Relaxed structures from a DFT study of an adlayer of C6H6 on Si-terminated tetragonal MoSi2(112)

They can include metastable forms and reference structures, such as a clean host or a free molecule. Learned potentials proposed many of the starting structures, and made any amorphous part.

A slab (C6H6Mo32Si80), relaxed in rev-vdW-DF2 with the first 64 atoms held:
124
Lattice="12.8556 0 0 -0.0108 12.8556 0 0 0 25" pbc="T T F"
Si 0.033 0.033 6
Si 6.461 0.033 6
Si 3.244 3.247 6
Si 9.672 3.247 6
Si 0.028 6.461 6
Si 6.456 6.461 6
Si 3.239 9.675 6
Si 9.667 9.675 6
Si 4.03 0.817 6.673
Si 10.458 0.817 6.673
Si 0.814 4.031 6.673
Si 7.242 4.031 6.673
Si 4.025 7.245 6.673
Si 10.453 7.245 6.673
Si 0.808 10.459 6.673
Si 7.236 10.459 6.673
Mo 1.63 1.631 7.321
Mo 8.058 1.631 7.321
Mo 4.841 4.845 7.321
Mo 11.269 4.845 7.321
Mo 1.624 8.059 7.321
Mo 8.052 8.059 7.321
Mo 4.836 11.273 7.321
Mo 11.263 11.273 7.321
Si 5.657 2.445 7.968
Si 12.085 2.445 7.968
Si 2.44 5.659 7.968
Si 8.868 5.659 7.968
Si 5.652 8.873 7.968
Si 12.079 8.873 7.968
Si 2.435 12.087 7.968
Si 8.863 12.087 7.968
Si 0.015 0.015 8.641
Si 6.443 0.015 8.641
Si 3.226 3.229 8.641
Si 9.654 3.229 8.641
Si 0.01 6.443 8.641
Si 6.438 6.443 8.641
Si 3.221 9.657 8.641
Si 9.649 9.657 8.641
Mo 4.042 0.829 9.289
Mo 10.47 0.829 9.289
Mo 0.826 4.043 9.289
Mo 7.253 4.043 9.289
Mo 4.037 7.257 9.289
Mo 10.465 7.257 9.289
Mo 0.82 10.471 9.289
Mo 7.248 10.471 9.289
Si 1.642 1.643 9.937
Si 8.069 1.643 9.937
Si 4.853 4.857 9.937
Si 11.281 4.857 9.937
Si 1.636 8.071 9.937
Si 8.064 8.071 9.937
Si 4.847 11.285 9.937
Si 11.275 11.285 9.937
Si 5.639 2.427 10.609
Si 12.066 2.427 10.609
Si 2.422 5.641 10.609
Si 8.85 5.641 10.609
Si 5.633 8.855 10.609
Si 12.061 8.855 10.609
Si 2.417 12.069 10.609
Si 8.845 12.069 10.609
Mo 6.453 0.025 11.24
Mo 3.224 9.658 11.247
Mo 0.019 0.026 11.255
Mo 3.233 3.234 11.267
Mo 9.662 3.236 11.258
Mo 0.016 6.45 11.253
Mo 6.449 6.446 11.252
Mo 9.654 9.665 11.267
Si 10.454 0.814 11.844
Si 0.8 4.034 11.841
Si 7.226 4.037 11.845
Si 4.02 7.241 11.844
Si 10.451 7.234 11.841
Si 0.802 10.458 11.843
Si 4.024 0.818 11.86
Si 7.24 10.448 11.86
Si 8.08 1.638 12.697
Si 4.846 4.845 12.745
Si 1.628 8.051 12.731
Si 4.85 11.285 12.741
Si 11.273 11.261 12.736
Si 1.646 1.618 12.75
Si 11.277 4.851 12.771
Si 8.042 8.073 12.771
Mo 5.621 2.398 13.17
Mo 12.045 2.399 13.176
Mo 2.403 5.621 13.173
Mo 8.823 5.619 13.173
Mo 5.612 8.843 13.154
Mo 12.04 8.837 13.172
Mo 2.405 12.044 13.155
Mo 8.816 12.054 13.17
Si 6.505 0.073 13.814
Si 3.274 3.187 13.871
Si 9.694 3.216 13.858
Si 0.012 6.434 13.856
Si 6.461 6.439 13.851
Si 3.268 9.662 13.853
Si 9.609 9.69 13.875
Si 0.052 12.853 13.855
Si 10.509 0.639 14.312
Si 7.306 3.84 14.313
Si 0.878 3.867 14.303
Si 4.041 7.155 14.309
Si 10.352 7.253 14.305
Si 0.87 10.313 14.304
Si 4.139 0.542 14.485
Si 6.984 10.555 14.485
C 4.539 0.192 16.427
C 6.618 10.97 16.425
C 5.972 0.506 16.649
C 6.924 12.405 16.644
C 5.181 10.657 16.664
C 4.224 11.608 16.665
H 6.251 1.554 16.788
H 4.91 9.612 16.835
H 3.181 11.332 16.837
H 7.97 12.691 16.776
H 3.864 0.866 16.98
H 7.295 10.302 16.984

A slab (C6H6Mo32Si80), relaxed in rev-vdW-DF2 with the first 64 atoms held:
124
Lattice="12.8556 0 0 -0.0108 12.8556 0 0 0 25" pbc="T T F"
Si 0.033 0.033 6
Si 6.461 0.033 6
Si 3.244 3.247 6
Si 9.672 3.247 6
Si 0.028 6.461 6
Si 6.456 6.461 6
Si 3.239 9.675 6
Si 9.667 9.675 6
Si 4.03 0.817 6.673
Si 10.458 0.817 6.673
Si 0.814 4.031 6.673
Si 7.242 4.031 6.673
Si 4.025 7.245 6.673
Si 10.453 7.245 6.673
Si 0.808 10.459 6.673
Si 7.236 10.459 6.673
Mo 1.63 1.631 7.321
Mo 8.058 1.631 7.321
Mo 4.841 4.845 7.321
Mo 11.269 4.845 7.321
Mo 1.624 8.059 7.321
Mo 8.052 8.059 7.321
Mo 4.836 11.273 7.321
Mo 11.263 11.273 7.321
Si 5.657 2.445 7.968
Si 12.085 2.445 7.968
Si 2.44 5.659 7.968
Si 8.868 5.659 7.968
Si 5.652 8.873 7.968
Si 12.079 8.873 7.968
Si 2.435 12.087 7.968
Si 8.863 12.087 7.968
Si 0.015 0.015 8.641
Si 6.443 0.015 8.641
Si 3.226 3.229 8.641
Si 9.654 3.229 8.641
Si 0.01 6.443 8.641
Si 6.438 6.443 8.641
Si 3.221 9.657 8.641
Si 9.649 9.657 8.641
Mo 4.042 0.829 9.289
Mo 10.47 0.829 9.289
Mo 0.826 4.043 9.289
Mo 7.253 4.043 9.289
Mo 4.037 7.257 9.289
Mo 10.465 7.257 9.289
Mo 0.82 10.471 9.289
Mo 7.248 10.471 9.289
Si 1.642 1.643 9.937
Si 8.069 1.643 9.937
Si 4.853 4.857 9.937
Si 11.281 4.857 9.937
Si 1.636 8.071 9.937
Si 8.064 8.071 9.937
Si 4.847 11.285 9.937
Si 11.275 11.285 9.937
Si 5.639 2.427 10.609
Si 12.066 2.427 10.609
Si 2.422 5.641 10.609
Si 8.85 5.641 10.609
Si 5.633 8.855 10.609
Si 12.061 8.855 10.609
Si 2.417 12.069 10.609
Si 8.845 12.069 10.609
Mo 0.026 0.023 11.255
Mo 6.451 0.024 11.257
Mo 3.235 3.236 11.261
Mo 9.662 3.238 11.259
Mo 0.019 6.451 11.258
Mo 6.446 6.45 11.258
Mo 3.23 9.664 11.257
Mo 9.659 9.664 11.257
Si 10.447 0.817 11.828
Si 0.805 4.034 11.841
Si 7.228 10.456 11.849
Si 4.025 0.816 11.852
Si 7.234 4.031 11.852
Si 4.018 7.246 11.851
Si 10.446 7.245 11.851
Si 0.803 10.458 11.852
Si 1.643 1.622 12.731
Si 8.069 1.624 12.734
Si 4.853 4.837 12.732
Si 11.279 4.838 12.736
Si 1.637 8.052 12.734
Si 8.065 8.052 12.735
Si 4.848 11.266 12.732
Si 11.277 11.261 12.734
Mo 5.617 2.401 13.174
Mo 12.041 2.4 13.168
Mo 2.399 5.617 13.171
Mo 8.826 5.616 13.173
Mo 5.611 8.832 13.172
Mo 12.038 8.831 13.173
Mo 2.393 12.043 13.173
Mo 8.822 12.043 13.168
Si 3.27 3.202 13.86
Si 9.695 3.202 13.858
Si 0.048 6.419 13.857
Si 6.477 6.418 13.854
Si 3.261 9.63 13.853
Si 9.686 9.632 13.855
Si 0.049 12.847 13.85
Si 6.475 12.846 13.855
Si 4.114 0.611 14.335
Si 10.552 0.608 14.292
Si 0.897 3.825 14.304
Si 7.322 3.833 14.334
Si 4.107 7.041 14.331
Si 10.526 7.052 14.333
Si 0.892 10.257 14.335
Si 7.311 10.267 14.33
H 12.232 11.648 17.042
H 9.901 12.522 17.127
H 1.311 0.365 17.247
C 10.754 0.358 17.188
C 12.057 12.72 17.163
C 0.288 0.745 17.283
C 10.525 1.731 17.36
C 0.054 2.113 17.443
H 9.502 2.111 17.389
C 11.603 2.606 17.484
H 0.899 2.799 17.54
H 11.426 3.677 17.603

A slab (C6H6Mo32Si80), relaxed in rev-vdW-DF2 with the first 64 atoms held:
124
Lattice="12.8556 0 0 -0.0108 12.8556 0 0 0 25" pbc="T T F"
Si 0.033 0.033 6
Si 6.461 0.033 6
Si 3.244 3.247 6
Si 9.672 3.247 6
Si 0.028 6.461 6
Si 6.456 6.461 6
Si 3.239 9.675 6
Si 9.667 9.675 6
Si 4.03 0.817 6.673
Si 10.458 0.817 6.673
Si 0.814 4.031 6.673
Si 7.242 4.031 6.673
Si 4.025 7.245 6.673
Si 10.453 7.245 6.673
Si 0.808 10.459 6.673
Si 7.236 10.459 6.673
Mo 1.63 1.631 7.321
Mo 8.058 1.631 7.321
Mo 4.841 4.845 7.321
Mo 11.269 4.845 7.321
Mo 1.624 8.059 7.321
Mo 8.052 8.059 7.321
Mo 4.836 11.273 7.321
Mo 11.263 11.273 7.321
Si 5.657 2.445 7.968
Si 12.085 2.445 7.968
Si 2.44 5.659 7.968
Si 8.868 5.659 7.968
Si 5.652 8.873 7.968
Si 12.079 8.873 7.968
Si 2.435 12.087 7.968
Si 8.863 12.087 7.968
Si 0.015 0.015 8.641
Si 6.443 0.015 8.641
Si 3.226 3.229 8.641
Si 9.654 3.229 8.641
Si 0.01 6.443 8.641
Si 6.438 6.443 8.641
Si 3.221 9.657 8.641
Si 9.649 9.657 8.641
Mo 4.042 0.829 9.289
Mo 10.47 0.829 9.289
Mo 0.826 4.043 9.289
Mo 7.253 4.043 9.289
Mo 4.037 7.257 9.289
Mo 10.465 7.257 9.289
Mo 0.82 10.471 9.289
Mo 7.248 10.471 9.289
Si 1.642 1.643 9.937
Si 8.069 1.643 9.937
Si 4.853 4.857 9.937
Si 11.281 4.857 9.937
Si 1.636 8.071 9.937
Si 8.064 8.071 9.937
Si 4.847 11.285 9.937
Si 11.275 11.285 9.937
Si 5.639 2.427 10.609
Si 12.066 2.427 10.609
Si 2.422 5.641 10.609
Si 8.85 5.641 10.609
Si 5.633 8.855 10.609
Si 12.061 8.855 10.609
Si 2.417 12.069 10.609
Si 8.845 12.069 10.609
Mo 0.024 6.429 11.244
Mo 0.025 0.025 11.267
Mo 6.449 0.023 11.259
Mo 3.237 3.236 11.259
Mo 9.663 3.233 11.253
Mo 6.445 6.451 11.258
Mo 3.231 9.663 11.27
Mo 9.637 9.671 11.25
Si 10.452 0.818 11.845
Si 0.807 4.031 11.845
Si 4.014 7.248 11.848
Si 7.229 10.463 11.844
Si 4.017 0.816 11.851
Si 7.244 4.036 11.852
Si 10.451 7.227 11.875
Si 0.804 10.46 11.856
Si 1.64 1.625 12.75
Si 8.071 1.627 12.735
Si 4.854 4.837 12.729
Si 11.272 4.851 12.747
Si 8.069 8.047 12.719
Si 1.623 8.059 12.747
Si 4.845 11.266 12.735
Si 11.287 11.256 12.741
Mo 12.049 8.836 13.054
Mo 5.619 2.406 13.18
Mo 12.046 2.407 13.175
Mo 2.399 5.621 13.173
Mo 8.848 5.633 13.189
Mo 5.613 8.833 13.182
Mo 2.392 12.041 13.191
Mo 8.824 12.044 13.178
Si 0.024 6.495 13.849
Si 3.256 3.207 13.855
Si 9.702 3.221 13.851
Si 6.501 6.426 13.858
Si 9.746 9.632 13.852
Si 3.243 9.652 13.866
Si 0.056 12.824 13.873
Si 6.471 12.85 13.855
Si 4.097 0.619 14.322
Si 10.545 0.625 14.312
Si 0.855 3.899 14.311
Si 7.325 3.865 14.32
Si 4.125 7.028 14.315
Si 7.319 10.278 14.306
Si 10.542 7.229 14.522
Si 0.854 10.13 14.458
C 11.069 7.713 16.45
C 0.404 9.716 16.393
C 12.502 7.349 16.619
C 0.649 8.263 16.589
C 11.841 10.083 16.644
H 1.683 7.93 16.714
C 10.843 9.168 16.669
H 12.742 6.301 16.818
H 11.609 11.139 16.811
H 9.824 9.497 16.894
H 1.112 10.341 16.962
H 10.407 7.091 17.074

A slab (C6H6Mo32Si80), relaxed in rev-vdW-DF2 with the first 64 atoms held:
124
Lattice="12.8556 0 0 -0.0108 12.8556 0 0 0 25" pbc="T T F"
Si 0.033 0.033 6
Si 6.461 0.033 6
Si 3.244 3.247 6
Si 9.672 3.247 6
Si 0.028 6.461 6
Si 6.456 6.461 6
Si 3.239 9.675 6
Si 9.667 9.675 6
Si 4.03 0.817 6.673
Si 10.458 0.817 6.673
Si 0.814 4.031 6.673
Si 7.242 4.031 6.673
Si 4.025 7.245 6.673
Si 10.453 7.245 6.673
Si 0.808 10.459 6.673
Si 7.236 10.459 6.673
Mo 1.63 1.631 7.321
Mo 8.058 1.631 7.321
Mo 4.841 4.845 7.321
Mo 11.269 4.845 7.321
Mo 1.624 8.059 7.321
Mo 8.052 8.059 7.321
Mo 4.836 11.273 7.321
Mo 11.263 11.273 7.321
Si 5.657 2.445 7.968
Si 12.085 2.445 7.968
Si 2.44 5.659 7.968
Si 8.868 5.659 7.968
Si 5.652 8.873 7.968
Si 12.079 8.873 7.968
Si 2.435 12.087 7.968
Si 8.863 12.087 7.968
Si 0.015 0.015 8.641
Si 6.443 0.015 8.641
Si 3.226 3.229 8.641
Si 9.654 3.229 8.641
Si 0.01 6.443 8.641
Si 6.438 6.443 8.641
Si 3.221 9.657 8.641
Si 9.649 9.657 8.641
Mo 4.042 0.829 9.289
Mo 10.47 0.829 9.289
Mo 0.826 4.043 9.289
Mo 7.253 4.043 9.289
Mo 4.037 7.257 9.289
Mo 10.465 7.257 9.289
Mo 0.82 10.471 9.289
Mo 7.248 10.471 9.289
Si 1.642 1.643 9.937
Si 8.069 1.643 9.937
Si 4.853 4.857 9.937
Si 11.281 4.857 9.937
Si 1.636 8.071 9.937
Si 8.064 8.071 9.937
Si 4.847 11.285 9.937
Si 11.275 11.285 9.937
Si 5.639 2.427 10.609
Si 12.066 2.427 10.609
Si 2.422 5.641 10.609
Si 8.85 5.641 10.609
Si 5.633 8.855 10.609
Si 12.061 8.855 10.609
Si 2.417 12.069 10.609
Si 8.845 12.069 10.609
Mo 0.024 0.023 11.258
Mo 6.451 0.022 11.262
Mo 3.236 3.235 11.258
Mo 9.664 3.238 11.258
Mo 0.02 6.449 11.258
Mo 6.448 6.451 11.258
Mo 3.229 9.667 11.257
Mo 9.658 9.663 11.262
Si 4.016 7.242 11.849
Si 10.447 7.245 11.846
Si 7.222 10.464 11.83
Si 4.022 0.818 11.851
Si 10.452 0.817 11.852
Si 0.808 4.031 11.85
Si 7.234 4.031 11.851
Si 0.802 10.458 11.852
Si 1.64 1.62 12.73
Si 8.072 1.625 12.732
Si 4.856 4.839 12.737
Si 11.283 4.833 12.727
Si 8.066 8.04 12.724
Si 1.639 8.053 12.732
Si 4.845 11.262 12.734
Si 11.278 11.267 12.73
Mo 5.617 2.401 13.172
Mo 12.042 2.402 13.173
Mo 2.401 5.616 13.172
Mo 8.825 5.617 13.174
Mo 5.606 8.828 13.166
Mo 12.038 8.827 13.172
Mo 2.392 12.043 13.174
Mo 8.824 12.046 13.163
Si 3.273 3.2 13.855
Si 9.692 3.206 13.856
Si 0.062 6.412 13.855
Si 6.473 6.421 13.857
Si 3.258 9.634 13.855
Si 9.712 9.634 13.862
Si 0.039 12.847 13.858
Si 6.484 12.841 13.864
Si 4.13 0.594 14.327
Si 10.526 0.623 14.333
Si 0.912 3.805 14.328
Si 7.317 3.833 14.331
Si 10.56 7.011 14.317
Si 4.096 7.059 14.329
Si 7.365 10.195 14.284
Si 0.88 10.262 14.335
H 6.983 8.028 17.233
H 6.387 10.447 17.226
C 9.108 8.397 17.342
C 7.771 8.783 17.277
C 7.436 10.145 17.25
C 9.784 10.725 17.348
C 8.445 11.115 17.298
H 8.183 12.175 17.27
H 9.369 7.337 17.358
H 11.164 9.065 17.397
C 10.115 9.368 17.37
H 10.573 11.48 17.358

A slab (C6H6Mo32Si80), relaxed in rev-vdW-DF2 with the first 64 atoms held:
124
Lattice="12.8556 0 0 -0.0108 12.8556 0 0 0 25" pbc="T T F"
Si 0.033 0.033 6
Si 6.461 0.033 6
Si 3.244 3.247 6
Si 9.672 3.247 6
Si 0.028 6.461 6
Si 6.456 6.461 6
Si 3.239 9.675 6
Si 9.667 9.675 6
Si 4.03 0.817 6.673
Si 10.458 0.817 6.673
Si 0.814 4.031 6.673
Si 7.242 4.031 6.673
Si 4.025 7.245 6.673
Si 10.453 7.245 6.673
Si 0.808 10.459 6.673
Si 7.236 10.459 6.673
Mo 1.63 1.631 7.321
Mo 8.058 1.631 7.321
Mo 4.841 4.845 7.321
Mo 11.269 4.845 7.321
Mo 1.624 8.059 7.321
Mo 8.052 8.059 7.321
Mo 4.836 11.273 7.321
Mo 11.263 11.273 7.321
Si 5.657 2.445 7.968
Si 12.085 2.445 7.968
Si 2.44 5.659 7.968
Si 8.868 5.659 7.968
Si 5.652 8.873 7.968
Si 12.079 8.873 7.968
Si 2.435 12.087 7.968
Si 8.863 12.087 7.968
Si 0.015 0.015 8.641
Si 6.443 0.015 8.641
Si 3.226 3.229 8.641
Si 9.654 3.229 8.641
Si 0.01 6.443 8.641
Si 6.438 6.443 8.641
Si 3.221 9.657 8.641
Si 9.649 9.657 8.641
Mo 4.042 0.829 9.289
Mo 10.47 0.829 9.289
Mo 0.826 4.043 9.289
Mo 7.253 4.043 9.289
Mo 4.037 7.257 9.289
Mo 10.465 7.257 9.289
Mo 0.82 10.471 9.289
Mo 7.248 10.471 9.289
Si 1.642 1.643 9.937
Si 8.069 1.643 9.937
Si 4.853 4.857 9.937
Si 11.281 4.857 9.937
Si 1.636 8.071 9.937
Si 8.064 8.071 9.937
Si 4.847 11.285 9.937
Si 11.275 11.285 9.937
Si 5.639 2.427 10.609
Si 12.066 2.427 10.609
Si 2.422 5.641 10.609
Si 8.85 5.641 10.609
Si 5.633 8.855 10.609
Si 12.061 8.855 10.609
Si 2.417 12.069 10.609
Si 8.845 12.069 10.609
Mo 0.025 0.023 11.258
Mo 6.452 0.022 11.258
Mo 3.236 3.236 11.258
Mo 9.666 3.235 11.257
Mo 0.02 6.449 11.263
Mo 6.445 6.453 11.256
Mo 3.23 9.665 11.258
Mo 9.658 9.666 11.259
Si 7.232 4.027 11.845
Si 10.44 7.25 11.826
Si 0.801 10.461 11.849
Si 4.023 0.818 11.85
Si 10.451 0.818 11.852
Si 0.809 4.03 11.854
Si 4.019 7.245 11.852
Si 7.23 10.459 11.852
Si 1.642 1.622 12.733
Si 8.072 1.623 12.733
Si 4.854 4.839 12.731
Si 11.281 4.829 12.728
Si 1.641 8.053 12.727
Si 8.064 8.052 12.741
Si 4.848 11.263 12.731
Si 11.277 11.268 12.732
Mo 5.616 2.403 13.173
Mo 12.042 2.403 13.175
Mo 2.4 5.616 13.173
Mo 8.827 5.615 13.161
Mo 5.611 8.829 13.175
Mo 12.037 8.832 13.17
Mo 2.392 12.042 13.174
Mo 8.821 12.044 13.172
Si 3.27 3.201 13.855
Si 9.693 3.208 13.856
Si 0.062 6.424 13.857
Si 6.482 6.417 13.854
Si 3.263 9.63 13.857
Si 9.694 9.632 13.856
Si 0.045 12.845 13.856
Si 6.475 12.845 13.854
Si 4.121 0.6 14.329
Si 10.54 0.612 14.333
Si 0.908 3.814 14.335
Si 7.319 3.84 14.317
Si 4.107 7.042 14.335
Si 10.554 7.009 14.289
Si 0.893 10.245 14.324
Si 7.322 10.254 14.335
H 11.372 8.096 16.988
H 12.043 5.696 17.096
C 10.987 5.969 17.146
C 10.608 7.319 17.066
H 8.963 8.727 17.108
C 9.253 7.676 17.155
H 10.303 3.929 17.326
C 10.012 4.981 17.279
C 8.663 5.339 17.339
C 8.283 6.684 17.284
H 7.227 6.957 17.336
H 7.9 4.564 17.44

A slab (C12H12Mo32Si80), relaxed in rev-vdW-DF2 with the first 64 atoms held:
136
Lattice="12.8556 0 0 -0.0108 12.8556 0 0 0 25" pbc="T T F"
Si 0.033 0.033 6
Si 6.461 0.033 6
Si 3.244 3.247 6
Si 9.672 3.247 6
Si 0.028 6.461 6
Si 6.456 6.461 6
Si 3.239 9.675 6
Si 9.667 9.675 6
Si 4.03 0.817 6.673
Si 10.458 0.817 6.673
Si 0.814 4.031 6.673
Si 7.242 4.031 6.673
Si 4.025 7.245 6.673
Si 10.453 7.245 6.673
Si 0.808 10.459 6.673
Si 7.236 10.459 6.673
Mo 1.63 1.631 7.321
Mo 8.058 1.631 7.321
Mo 4.841 4.845 7.321
Mo 11.269 4.845 7.321
Mo 1.624 8.059 7.321
Mo 8.052 8.059 7.321
Mo 4.836 11.273 7.321
Mo 11.263 11.273 7.321
Si 5.657 2.445 7.968
Si 12.085 2.445 7.968
Si 2.44 5.659 7.968
Si 8.868 5.659 7.968
Si 5.652 8.873 7.968
Si 12.079 8.873 7.968
Si 2.435 12.087 7.968
Si 8.863 12.087 7.968
Si 0.015 0.015 8.641
Si 6.443 0.015 8.641
Si 3.226 3.229 8.641
Si 9.654 3.229 8.641
Si 0.01 6.443 8.641
Si 6.438 6.443 8.641
Si 3.221 9.657 8.641
Si 9.649 9.657 8.641
Mo 4.042 0.829 9.289
Mo 10.47 0.829 9.289
Mo 0.826 4.043 9.289
Mo 7.253 4.043 9.289
Mo 4.037 7.257 9.289
Mo 10.465 7.257 9.289
Mo 0.82 10.471 9.289
Mo 7.248 10.471 9.289
Si 1.642 1.643 9.937
Si 8.069 1.643 9.937
Si 4.853 4.857 9.937
Si 11.281 4.857 9.937
Si 1.636 8.071 9.937
Si 8.064 8.071 9.937
Si 4.847 11.285 9.937
Si 11.275 11.285 9.937
Si 5.639 2.427 10.609
Si 12.066 2.427 10.609
Si 2.422 5.641 10.609
Si 8.85 5.641 10.609
Si 5.633 8.855 10.609
Si 12.061 8.855 10.609
Si 2.417 12.069 10.609
Si 8.845 12.069 10.609
Mo 0.02 0.027 11.235
Mo 6.448 0.027 11.235
Mo 3.234 3.236 11.267
Mo 9.661 3.236 11.267
Mo 0.017 6.444 11.252
Mo 6.445 6.444 11.252
Mo 3.219 9.652 11.257
Mo 9.647 9.652 11.257
Si 0.79 4.04 11.848
Si 7.218 4.04 11.848
Si 4.024 7.231 11.842
Si 10.452 7.231 11.842
Si 4.03 0.814 11.868
Si 10.458 0.814 11.868
Si 0.812 10.451 11.865
Si 7.24 10.451 11.865
Si 1.662 1.623 12.699
Si 8.09 1.623 12.699
Si 4.856 11.278 12.743
Si 11.283 11.278 12.743
Si 4.844 4.849 12.769
Si 11.272 4.849 12.769
Si 1.609 8.068 12.757
Si 8.037 8.068 12.757
Mo 2.405 12.055 13.129
Mo 8.832 12.055 13.129
Mo 5.626 2.391 13.175
Mo 12.053 2.391 13.175
Mo 2.397 5.622 13.174
Mo 8.825 5.622 13.174
Mo 5.611 8.85 13.153
Mo 12.039 8.85 13.153
Si 0.108 0.068 13.82
Si 6.536 0.068 13.82
Si 3.3 3.189 13.876
Si 9.728 3.189 13.876
Si 0.021 6.45 13.854
Si 6.449 6.45 13.854
Si 3.205 9.72 13.871
Si 9.633 9.72 13.871
Si 0.932 3.788 14.299
Si 7.36 3.787 14.299
Si 3.929 7.28 14.288
Si 10.357 7.28 14.288
Si 4.162 0.48 14.495
Si 10.59 0.479 14.495
Si 0.632 10.532 14.47
Si 7.059 10.532 14.471
C 4.58 0.12 16.443
C 11.007 0.119 16.443
C 0.274 10.94 16.422
C 6.702 10.941 16.422
C 0.547 12.38 16.648
C 6.975 12.382 16.648
C 6.003 0.463 16.665
C 12.43 0.462 16.665
C 5.276 10.598 16.668
C 11.703 10.597 16.667
C 4.299 11.528 16.674
C 10.726 11.527 16.674
H 6.262 1.515 16.805
H 12.689 1.514 16.806
H 5.027 9.546 16.83
H 11.454 9.545 16.829
H 3.266 11.219 16.849
H 9.693 11.218 16.848
H 1.584 12.697 16.779
H 8.012 12.698 16.778
H 3.894 0.779 17.002
H 10.321 0.777 17.002
H 0.966 10.28 16.973
H 7.394 10.282 16.973

A slab (C12H12Mo32Si80), relaxed in rev-vdW-DF2 with the first 64 atoms held:
136
Lattice="12.8556 0 0 -0.0108 12.8556 0 0 0 25" pbc="T T F"
Si 0.033 0.033 6
Si 6.461 0.033 6
Si 3.244 3.247 6
Si 9.672 3.247 6
Si 0.028 6.461 6
Si 6.456 6.461 6
Si 3.239 9.675 6
Si 9.667 9.675 6
Si 4.03 0.817 6.673
Si 10.458 0.817 6.673
Si 0.814 4.031 6.673
Si 7.242 4.031 6.673
Si 4.025 7.245 6.673
Si 10.453 7.245 6.673
Si 0.808 10.459 6.673
Si 7.236 10.459 6.673
Mo 1.63 1.631 7.321
Mo 8.058 1.631 7.321
Mo 4.841 4.845 7.321
Mo 11.269 4.845 7.321
Mo 1.624 8.059 7.321
Mo 8.052 8.059 7.321
Mo 4.836 11.273 7.321
Mo 11.263 11.273 7.321
Si 5.657 2.445 7.968
Si 12.085 2.445 7.968
Si 2.44 5.659 7.968
Si 8.868 5.659 7.968
Si 5.652 8.873 7.968
Si 12.079 8.873 7.968
Si 2.435 12.087 7.968
Si 8.863 12.087 7.968
Si 0.015 0.015 8.641
Si 6.443 0.015 8.641
Si 3.226 3.229 8.641
Si 9.654 3.229 8.641
Si 0.01 6.443 8.641
Si 6.438 6.443 8.641
Si 3.221 9.657 8.641
Si 9.649 9.657 8.641
Mo 4.042 0.829 9.289
Mo 10.47 0.829 9.289
Mo 0.826 4.043 9.289
Mo 7.253 4.043 9.289
Mo 4.037 7.257 9.289
Mo 10.465 7.257 9.289
Mo 0.82 10.471 9.289
Mo 7.248 10.471 9.289
Si 1.642 1.643 9.937
Si 8.069 1.643 9.937
Si 4.853 4.857 9.937
Si 11.281 4.857 9.937
Si 1.636 8.071 9.937
Si 8.064 8.071 9.937
Si 4.847 11.285 9.937
Si 11.275 11.285 9.937
Si 5.639 2.427 10.609
Si 12.066 2.427 10.609
Si 2.422 5.641 10.609
Si 8.85 5.641 10.609
Si 5.633 8.855 10.609
Si 12.061 8.855 10.609
Si 2.417 12.069 10.609
Si 8.845 12.069 10.609
Mo 0.022 0.022 11.236
Mo 3.227 3.229 11.246
Mo 6.445 6.45 11.235
Mo 9.649 9.657 11.246
Mo 6.445 0.017 11.253
Mo 9.658 3.232 11.273
Mo 0.012 6.445 11.252
Mo 3.224 9.66 11.273
Si 4.03 0.809 11.849
Si 0.806 4.031 11.849
Si 10.453 7.237 11.849
Si 7.228 10.459 11.849
Si 10.443 0.821 11.865
Si 7.246 4.016 11.865
Si 4.009 7.25 11.866
Si 0.813 10.443 11.866
Si 1.642 1.643 12.69
Si 11.263 4.839 12.738
Si 8.064 8.071 12.69
Si 4.829 11.266 12.739
Si 8.065 1.638 12.816
Si 4.86 4.863 12.753
Si 1.632 8.067 12.819
Si 11.281 11.292 12.753
Mo 5.616 2.416 13.149
Mo 2.412 5.618 13.15
Mo 12.038 8.844 13.149
Mo 8.833 12.046 13.149
Mo 12.052 2.403 13.165
Mo 8.826 5.626 13.165
Mo 5.62 8.829 13.166
Mo 2.392 12.054 13.166
Si 6.461 0.033 13.849
Si 0.075 0.077 13.813
Si 0.028 6.461 13.848
Si 6.501 6.502 13.812
Si 9.652 3.227 13.887
Si 3.26 3.262 13.857
Si 3.219 9.655 13.887
Si 9.682 9.691 13.857
Si 3.95 0.811 14.308
Si 0.808 3.951 14.308
Si 10.373 7.239 14.308
Si 7.23 10.378 14.308
Si 10.546 0.593 14.481
Si 7.02 4.117 14.481
Si 4.123 7.006 14.483
Si 0.569 10.555 14.483
C 10.962 0.207 16.42
C 6.636 4.535 16.42
C 4.545 6.616 16.422
C 0.175 10.971 16.421
C 12.397 0.511 16.641
C 6.941 5.97 16.638
C 5.979 6.928 16.638
C 11.589 10.667 16.647
C 10.639 11.624 16.648
C 0.487 12.403 16.642
C 5.198 4.224 16.651
C 4.241 5.176 16.651
H 12.684 1.558 16.773
H 4.926 3.178 16.814
H 3.197 4.897 16.815
H 7.988 6.257 16.767
H 6.261 7.976 16.768
H 11.31 9.623 16.809
H 9.592 11.353 16.81
H 1.536 12.684 16.774
H 10.293 0.881 16.982
H 7.311 3.867 16.981
H 3.875 7.285 16.986
H 0.843 10.298 16.985
